Relaxed structures: Fd-3m LaRh2(111) on C2/m Ga4GeO8(20-1)

3 cells of LaRh2(111) on 3 of Ga4GeO8(20-1), with [11-2] along [132]; the film is strained by −3.4% and −4.6% in the plane and +4.0% along its normal. The learned potential PET-MAD placed the film on the substrate, for up to three pairs of terminations. DFT then relaxed up to 6 Å on each side of the interface, with the rest of the substrate held and the rest of the film rigid, and the same atoms of each slab alone.

The interface (36 Ga, 9 Ge, 18 La, 72 O and 36 Rh atoms), relaxed in r2SCAN+rVV10:
171
Lattice="-4.5107 -7.7177 0 4.5107 -7.7177 0 0 0 48" pbc="T T F"
O -0.001 -14.334 7.14
O -1.504 -6.616 7.14
O 1.503 -6.616 7.14
Ga -3.007 -6.803 8.019
Ga 0 -6.804 8.019
Ga 3.007 -6.804 8.019
O -3.01 -8.342 9.17
O -0.003 -8.342 9.17
O 3.004 -8.342 9.17
O -3.008 -5.354 9.373
O 0 -5.354 9.373
O 3.007 -5.354 9.373
O -1.505 -10.583 9.494
O 1.502 -10.583 9.494
O -0.002 -2.865 9.494
Ga -0.002 -11.781 9.595
Ga -1.506 -4.063 9.595
Ga 1.501 -4.063 9.595
Ge -1.506 -8.848 10.231
Ge 1.501 -8.848 10.231
Ge -0.003 -1.131 10.231
O -0.002 -14.899 11.056
O -1.505 -7.181 11.056
O 1.502 -7.181 11.056
Ga -3.009 -6.054 11.318
Ga -0.002 -6.055 11.318
Ga 3.005 -6.055 11.318
O -3.009 -9.399 11.395
O -0.002 -9.399 11.395
O 3.005 -9.399 11.395
O 0 -12.323 11.462
O -1.503 -4.606 11.462
O 1.504 -4.606 11.462
Ga 0 -10.81 12.571
Ga -1.504 -3.092 12.571
Ga 1.504 -3.092 12.571
O -3.007 -6.182 13.259
O 0 -6.182 13.259
O 3.007 -6.182 13.259
O -1.504 -10.862 13.591
O 1.504 -10.862 13.591
O 0 -3.144 13.591
Ga 0 -13.988 14.285
Ga -1.504 -6.27 14.285
Ga 1.504 -6.27 14.285
O -1.504 -7.814 15.295
O 1.504 -7.814 15.295
O 0 -0.096 15.295
O 0 -12.497 15.423
O -1.504 -4.779 15.423
O 1.504 -4.779 15.423
Ga -1.504 -11.126 15.517
Ga 1.504 -11.126 15.517
Ga 0 -3.408 15.517
O -3.007 -9.976 15.836
O 0 -9.976 15.836
O 3.007 -9.976 15.836
Ge -3.007 -8.254 16.459
Ge 0 -8.254 16.459
Ge 3.007 -8.254 16.459
O -3.007 -6.532 17.083
O 0 -6.532 17.083
O 3.007 -6.532 17.083
Ga 0 -13.1 17.401
Ga -1.504 -5.382 17.401
Ga 1.504 -5.382 17.401
O -1.504 -11.728 17.496
O 1.504 -11.728 17.496
O 0 -4.011 17.496
O -1.504 -8.694 17.623
O 1.504 -8.694 17.623
O 0 -0.976 17.623
Ga -1.504 -10.237 18.634
Ga 1.504 -10.237 18.634
Ga 0 -2.52 18.634
O 0 -13.363 19.327
O -1.504 -5.646 19.327
O 1.504 -5.646 19.327
O 0 -10.326 19.659
O -1.504 -2.608 19.659
O 1.504 -2.608 19.659
Ga -3.008 -5.734 20.339
Ga 0 -5.733 20.338
Ga 3.007 -5.709 20.346
O -1.502 -11.929 21.509
O 1.496 -11.943 21.483
O -3.002 -7.156 21.52
O -0.011 -7.152 21.52
O 3.003 -7.151 21.486
O 0.007 -4.225 21.483
Ga -0.002 -10.498 21.586
Ga -1.504 -2.79 21.564
Ga 1.505 -2.784 21.585
O -1.506 -9.379 21.911
O 1.504 -9.381 21.905
O 0.003 -1.665 21.905
Ge -0.005 -15.391 22.639
Ge 1.5 -7.673 22.641
Ge -1.505 -7.688 22.677
O -0.002 -13.677 23.41
Ga -1.503 -12.474 23.404
Ga 1.495 -12.5 23.357
O 1.507 -5.96 23.411
Ga 0.01 -4.783 23.356
O -1.501 -5.964 23.459
O 0.022 -11.16 23.639
O -1.503 -3.473 23.551
O 1.482 -3.444 23.637
O 3.003 -8.152 23.736
O -3.009 -8.182 23.779
O -0.007 -8.179 23.784
Ga 3.008 -9.733 24.69
Ga -3.04 -9.707 24.861
Ga 0.022 -9.706 24.864
O 1.57 -9.726 25.804
O -0.071 -2.027 25.811
O -1.509 -9.844 25.856
La -1.564 -11.378 27.849
La -1.617 -6.681 27.846
La 2.962 -9.243 27.851
Rh 0.764 -12.988 29.299
Rh -3.748 -7.837 29.446
Rh 0.733 -5.273 29.359
Rh 0.757 -10.427 29.526
Rh 0.757 -7.82 29.472
Rh 0.76 -2.684 29.518
Rh -1.524 -9.102 29.707
Rh 2.979 -6.517 29.661
Rh -1.533 -4.005 29.678
La -1.423 -11.725 31.213
La 3.089 -9.095 31.229
La -1.422 -6.531 31.224
Rh 0.121 -14.248 31.765
Rh 0.123 -9.108 31.804
Rh 0.113 -3.989 31.783
La 1.594 -11.686 32.452
La -2.91 -9.122 32.463
La 1.594 -6.542 32.451
Rh -0.643 -12.975 34.076
Rh -0.644 -10.402 34.072
Rh 1.612 -9.119 34.074
Rh -0.643 -7.83 34.076
Rh 3.867 -7.829 34.072
Rh -2.899 -6.547 34.074
Rh -0.644 -5.257 34.072
Rh 1.612 -3.974 34.074
Rh -0.643 -2.685 34.076
La 1.61 -11.693 35.764
La -2.901 -9.121 35.764
La 1.61 -6.548 35.764
Rh -1.404 -11.691 36.357
Rh 3.107 -9.118 36.357
Rh -1.404 -6.545 36.357
La 0.092 -14.267 37.048
La 0.092 -9.122 37.048
La 0.092 -3.977 37.048
Rh 0.085 -11.695 38.634
Rh -2.161 -10.416 38.642
Rh 2.353 -10.403 38.626
Rh -2.157 -7.83 38.626
Rh 2.35 -7.844 38.642
Rh 0.085 -6.55 38.634
Rh -2.161 -5.271 38.642
Rh 2.353 -5.257 38.626
Rh 0.085 -1.405 38.634
La 0.089 -14.265 40.55
La 0.089 -9.12 40.55
La 0.089 -3.975 40.55
Rh 1.586 -11.681 40.747
Rh -2.924 -9.108 40.747
Rh 1.586 -6.536 40.747

The strained slab of Fd-3m LaRh2(111) alone (18 La and 36 Rh atoms), relaxed in r2SCAN+rVV10:
54
Lattice="-4.5107 -7.7177 0 4.5107 -7.7177 0 0 0 25.92" pbc="T T F"
La -1.555 -11.592 6.579
La 2.959 -9.018 6.579
La -1.539 -6.454 6.578
Rh 0.609 -10.437 8.124
Rh -1.53 -8.892 8.135
Rh -3.901 -7.863 8.12
Rh 2.98 -6.32 8.134
Rh 0.608 -5.292 8.115
Rh -1.532 -3.748 8.134
Rh 0.88 -2.693 8.147
Rh 0.879 -12.983 8.151
Rh 0.882 -7.84 8.15
La -1.515 -11.628 9.861
La 3 -9.052 9.861
La -1.515 -6.478 9.861
Rh -0.017 -14.201 10.385
Rh -0.017 -9.056 10.385
Rh -0.017 -3.911 10.383
La -3.024 -9.053 11.05
La 1.484 -11.624 11.05
La 1.481 -6.482 11.051
Rh -0.773 -12.911 12.688
Rh -0.774 -10.338 12.684
Rh 1.482 -9.056 12.687
Rh -0.773 -7.766 12.688
Rh 3.736 -7.766 12.684
Rh -3.029 -6.483 12.687
Rh -0.774 -5.193 12.684
Rh 1.482 -3.911 12.687
Rh -0.773 -2.621 12.688
La 1.48 -11.63 14.376
La -3.031 -9.057 14.376
La 1.48 -6.484 14.376
Rh -1.534 -11.627 14.97
Rh 2.977 -9.054 14.97
Rh -1.534 -6.482 14.97
La -0.038 -14.203 15.66
La -0.038 -9.058 15.66
La -0.038 -3.913 15.66
Rh -0.046 -11.632 17.247
Rh 2.223 -10.339 17.238
Rh -2.288 -7.766 17.238
Rh -0.046 -6.486 17.247
Rh 2.223 -5.194 17.238
Rh -0.046 -1.341 17.247
Rh -2.291 -10.353 17.255
Rh 2.219 -7.78 17.255
Rh -2.291 -5.208 17.255
La -0.041 -14.202 19.163
La -0.041 -9.057 19.163
La -0.041 -3.912 19.163
Rh 1.456 -11.617 19.36
Rh -3.055 -9.045 19.36
Rh 1.456 -6.472 19.36

The interface (36 Ga, 9 Ge, 18 La, 72 O and 36 Rh atoms), relaxed in r2SCAN+rVV10:
171
Lattice="-4.5107 -7.7177 0 4.5107 -7.7177 0 0 0 48" pbc="T T F"
O -0.001 -14.334 7.386
O -1.504 -6.616 7.386
O 1.503 -6.616 7.386
Ga -3.007 -6.803 8.264
Ga 0 -6.804 8.264
Ga 3.007 -6.804 8.264
O -3.01 -8.342 9.415
O -0.003 -8.342 9.415
O 3.004 -8.342 9.415
O -3.008 -5.354 9.619
O 0 -5.354 9.619
O 3.007 -5.354 9.619
O -1.505 -10.583 9.74
O 1.502 -10.583 9.74
O -0.002 -2.865 9.74
Ga -0.002 -11.781 9.841
Ga -1.506 -4.063 9.841
Ga 1.501 -4.063 9.841
Ge -1.506 -8.848 10.477
Ge 1.501 -8.848 10.477
Ge -0.003 -1.131 10.477
O -0.002 -14.899 11.302
O -1.505 -7.181 11.302
O 1.502 -7.181 11.302
O -3.009 -9.399 11.64
O -0.002 -9.399 11.64
O 3.005 -9.399 11.64
Ga -3.009 -6.054 11.563
Ga -0.002 -6.055 11.563
Ga 3.005 -6.055 11.563
O 0 -12.323 11.708
O -1.503 -4.606 11.708
O 1.504 -4.606 11.708
Ga 0 -10.81 12.816
Ga -1.504 -3.092 12.816
Ga 1.504 -3.092 12.816
O -3.007 -6.182 13.505
O 0 -6.182 13.505
O 3.007 -6.182 13.505
O -1.504 -10.862 13.837
O 1.504 -10.862 13.837
O 0 -3.144 13.837
Ga 0 -13.988 14.531
Ga -1.504 -6.27 14.531
Ga 1.504 -6.27 14.531
O -1.504 -7.814 15.541
O 1.504 -7.814 15.541
O 0 -0.096 15.541
O 0 -12.497 15.668
O -1.504 -4.779 15.668
O 1.504 -4.779 15.668
Ga -1.504 -11.126 15.763
Ga 1.504 -11.126 15.763
Ga 0 -3.408 15.763
O -3.007 -9.976 16.081
O 0 -9.976 16.081
O 3.007 -9.976 16.081
Ge -3.007 -8.254 16.705
Ge 0 -8.254 16.705
Ge 3.007 -8.254 16.705
O -3.007 -6.532 17.328
O 0 -6.532 17.328
O 3.007 -6.532 17.328
Ga 0 -13.1 17.647
Ga -1.504 -5.382 17.647
Ga 1.504 -5.382 17.647
O -1.504 -11.728 17.742
O 1.504 -11.728 17.742
O 0 -4.011 17.742
O -1.504 -8.694 17.869
O 1.504 -8.694 17.869
O 0 -0.976 17.869
Ga -1.504 -10.237 18.879
Ga 1.504 -10.237 18.879
Ga 0 -2.52 18.879
O 0 -13.363 19.573
O -1.504 -5.646 19.573
O 1.504 -5.646 19.573
O 0 -10.326 19.905
O -1.504 -2.608 19.905
O 1.504 -2.608 19.905
Ga -0.003 -5.734 20.566
Ga 3.012 -5.716 20.563
Ga -3.007 -5.639 20.64
O 1.5 -11.825 21.602
O -1.516 -11.953 21.705
O 0.037 -4.243 21.695
O -2.999 -7.138 21.751
O 0.018 -7.142 21.762
O 3.017 -7.118 21.757
Ga 1.509 -2.783 21.822
Ga 0.056 -10.57 21.877
Ga -1.545 -2.866 21.858
O -1.491 -9.37 22.116
O 0.004 -1.647 22.136
O 1.519 -9.351 22.186
Ge 0.003 -15.382 22.843
Ge -1.469 -7.7 22.863
Ge 1.508 -7.676 22.919
Ga -0.038 -4.796 23.549
Ga -1.437 -12.517 23.552
O -1.462 -6.063 23.722
O 1.514 -5.951 23.667
O 0.008 -13.764 23.767
O -0.162 -11.149 23.799
O 1.517 -3.478 23.803
O -1.35 -3.45 23.751
O -2.992 -8.153 24.043
O 0.029 -8.206 24.032
O 3.009 -8.134 24.002
Ga 3.038 -9.746 24.856
Ga -3.018 -9.775 24.99
Ga 0.04 -9.819 24.994
Ga -2.939 -5.877 25.002
O 1.586 -9.855 25.978
O -1.499 -9.736 26.028
O -0.026 -2.16 25.975
Rh -2.76 -5.701 27.458
Rh -2.309 -11.167 27.656
Rh 1.656 -8.484 27.655
La 3.352 -5.81 27.7
La -1.23 -8.061 27.828
La -1.136 -3.312 27.817
Rh 3.343 -8.404 29.653
Rh -3.469 -7.067 29.704
Rh 1.072 -7.076 29.73
Rh 1.131 -4.557 29.734
Rh 1.1 -1.947 29.652
Rh 1.095 -12.21 29.82
Rh 1.062 -9.662 29.828
Rh -1.179 -5.76 29.81
Rh -1.151 -10.943 29.904
La 3.344 -5.847 31.33
La -1.207 -8.368 31.375
La -1.135 -3.215 31.367
Rh 0.329 -0.683 32.012
Rh 0.348 -10.947 32.107
Rh 0.325 -5.812 32.082
La 1.835 -8.382 32.623
La -2.687 -5.808 32.644
La 1.85 -3.257 32.634
Rh -0.421 -12.247 34.341
Rh 1.835 -10.964 34.343
Rh -0.42 -9.675 34.344
Rh -2.675 -8.392 34.343
Rh -0.421 -7.101 34.341
Rh 4.091 -7.102 34.344
Rh 1.835 -5.819 34.343
Rh -0.42 -4.529 34.344
Rh -0.421 -1.956 34.341
La 1.834 -8.388 35.99
La -2.676 -5.815 35.99
La 1.834 -3.242 35.99
Rh -1.178 -8.388 36.673
Rh 3.332 -5.816 36.673
Rh -1.178 -3.243 36.673
La 0.319 -10.959 37.168
La 0.319 -5.814 37.168
La 0.319 -0.669 37.168
Rh 0.343 -13.527 38.916
Rh -1.925 -9.691 38.924
Rh 2.571 -9.668 38.914
Rh 0.343 -8.382 38.916
Rh -1.94 -7.095 38.914
Rh 2.585 -7.118 38.924
Rh -1.925 -4.546 38.924
Rh 2.571 -4.522 38.914
Rh 0.343 -3.237 38.916
La 0.33 -10.951 40.446
La 0.33 -5.805 40.446
La 0.33 -0.66 40.446

The strained slab of Fd-3m LaRh2(111) alone (18 La and 36 Rh atoms), relaxed in r2SCAN+rVV10:
54
Lattice="-4.5107 -7.7177 0 4.5107 -7.7177 0 0 0 25.92" pbc="T T F"
Rh 1.916 -8.456 6.545
Rh -2.595 -5.883 6.545
Rh 1.916 -3.311 6.545
La -1.053 -13.604 6.802
La -1.053 -8.459 6.802
La -1.053 -3.314 6.802
Rh -1.051 -11.034 8.639
Rh 3.459 -8.461 8.639
Rh -1.051 -5.888 8.639
Rh 1.195 -12.316 8.697
Rh -3.316 -9.743 8.697
Rh 1.192 -9.748 8.691
Rh -3.319 -7.176 8.691
Rh 1.195 -7.17 8.697
Rh 1.192 -4.603 8.691
La -1.078 -8.46 10.322
La 3.433 -5.887 10.322
La -1.078 -3.315 10.322
Rh 0.413 -11.031 10.954
Rh 0.413 -5.886 10.954
Rh 0.413 -0.741 10.954
La 1.922 -8.46 11.535
La -2.588 -5.887 11.535
La 1.922 -3.315 11.535
Rh -0.349 -12.316 13.243
Rh 1.907 -11.033 13.245
Rh -0.348 -9.744 13.247
Rh -2.604 -8.461 13.245
Rh -0.349 -7.171 13.243
Rh 4.162 -7.171 13.247
Rh 1.907 -5.888 13.245
Rh -0.348 -4.599 13.247
Rh -0.349 -2.025 13.243
La 1.906 -8.457 14.892
La -2.605 -5.884 14.892
La 1.906 -3.312 14.892
Rh -1.107 -8.457 15.575
Rh 3.404 -5.885 15.575
Rh -1.107 -3.312 15.575
La 0.391 -11.028 16.07
La 0.391 -5.883 16.07
La 0.391 -0.738 16.07
Rh 0.415 -13.597 17.818
Rh -1.854 -9.76 17.826
Rh 2.643 -9.737 17.816
Rh 0.415 -8.452 17.818
Rh -1.868 -7.164 17.816
Rh 2.657 -7.188 17.826
Rh -1.854 -4.615 17.826
Rh 2.643 -4.592 17.816
Rh 0.415 -3.306 17.818
La 0.401 -11.02 19.348
La 0.401 -5.875 19.348
La 0.401 -0.73 19.348
